Relaxed structures: K2WCl4Br2

In K2WCl4Br2, one W atom in 4 was replaced by Nb or Mo. All runs used one cell of 36 atoms, in which the atoms and the lattice relaxed.

K2WCl4Br2 (I4/m), relaxed in r2SCAN (our DFT code):
{"group": "I4/m", "cell": {"a": 6.922, "c": 10.546}, "sites": [["Br", "4e", 0, 0, 0.242], ["Cl", "8h", 0.1908, 0.7169, 0], ["K", "4d", 0, 0.5, 0.25], ["W", "2a", 0, 0, 0]]}

K2WCl4Br2 (I4/m), relaxed in PBEsol (our DFT code):
{"group": "I4/m", "cell": {"a": 6.908, "c": 10.173}, "sites": [["Br", "4e", 0, 0, 0.2478], ["Cl", "8h", 0.2055, 0.7282, 0], ["K", "4d", 0, 0.5, 0.25], ["W", "2a", 0, 0, 0]]}

K2WCl4Br2 (I4/m), relaxed in SG4 (VASP):
{"group": "I4/m", "cell": {"a": 6.991, "c": 10.257}, "sites": [["Br", "4e", 0, 0, 0.2458], ["Cl", "8h", 0.2053, 0.7332, 0], ["K", "4d", 0, 0.5, 0.25], ["W", "2a", 0, 0, 0]]}

Nb substituting for W in K2WCl4Br2 (I4/m), 1 in 4, relaxed in r2SCAN (our DFT code):
{"group": "I4/m", "cell": {"a": 9.852, "c": 20.88}, "sites": [["Br", "4e", 0, 0, 0.1236], ["Br", "4e", 0, 0, 0.3781], ["Br", "8g", 0, 0.5, 0.1279], ["Cl", "8h", 0.0589, 0.7679, 0.5], ["Cl", "8h", 0.0625, 0.7644, 0], ["Cl", "16i", 0.0057, 0.7404, 0.2499], ["K", "16i", 0.2482, 0.2486, 0.3671], ["Nb", "2a", 0, 0, 0], ["W", "2b", 0, 0, 0.5], ["W", "4d", 0, 0.5, 0.25]]}

Nb substituting for W in K2WCl4Br2 (I4/m), 1 in 4, relaxed in PBEsol (our DFT code):
{"group": "I4/m", "cell": {"a": 9.79, "c": 20.394}, "sites": [["Br", "4e", 0, 0, 0.1255], ["Br", "4e", 0, 0, 0.3764], ["Br", "8g", 0, 0.5, 0.1262], ["Cl", "8h", 0.0557, 0.7665, 0.5], ["Cl", "8h", 0.0592, 0.7632, 0], ["Cl", "16i", 0.0032, 0.741, 0.25], ["K", "16i", 0.249, 0.2492, 0.3674], ["Nb", "2a", 0, 0, 0], ["W", "2b", 0, 0, 0.5], ["W", "4d", 0, 0.5, 0.25]]}

Nb substituting for W in K2WCl4Br2 (I4/m), 1 in 4, relaxed in SG4 (VASP):
{"group": "I4/m", "cell": {"a": 9.905, "c": 20.611}, "sites": [["Br", "4e", 0, 0, 0.1242], ["Br", "4e", 0, 0, 0.3776], ["Br", "8g", 0, 0.5, 0.1275], ["Cl", "8h", 0.0547, 0.7693, 0.5], ["Cl", "8h", 0.0581, 0.7663, 0], ["Cl", "16i", 0.0011, 0.7382, 0.25], ["K", "16i", 0.2487, 0.2493, 0.3675], ["Nb", "2a", 0, 0, 0], ["W", "2b", 0, 0, 0.5], ["W", "4d", 0, 0.5, 0.25]]}

Mo substituting for W in K2WCl4Br2 (I4/m), 1 in 4, spin-polarized, relaxed in r2SCAN (our DFT code):
{"group": "I4/m", "cell": {"a": 9.857, "c": 21.261}, "sites": [["Br", "4e", 0, 0, 0.1225], ["Br", "4e", 0, 0, 0.379], ["Br", "8g", 0, 0.5, 0.1296], ["Cl", "8h", 0.0083, 0.7539, 0], ["Cl", "8h", 0.0092, 0.7606, 0.5], ["Cl", "16i", 0.0678, 0.2709, 0.2503], ["K", "16i", 0.2442, 0.7557, 0.1127], ["Mo", "2a", 0, 0, 0], ["W", "2b", 0, 0, 0.5], ["W", "4d", 0, 0.5, 0.25]]}

Mo substituting for W in K2WCl4Br2 (I4/m), 1 in 4, spin-polarized, relaxed in PBEsol (our DFT code):
{"group": "I4/m", "cell": {"a": 9.804, "c": 20.685}, "sites": [["Br", "4e", 0, 0, 0.1241], ["Br", "4e", 0, 0, 0.3775], ["Br", "8g", 0, 0.5, 0.1277], ["Cl", "8h", 0.0009, 0.7558, 0], ["Cl", "8h", 0.0018, 0.7594, 0.5], ["Cl", "16i", 0.0666, 0.2702, 0.2503], ["K", "16i", 0.2443, 0.755, 0.1129], ["Mo", "2a", 0, 0, 0], ["W", "2b", 0, 0, 0.5], ["W", "4d", 0, 0.5, 0.25]]}
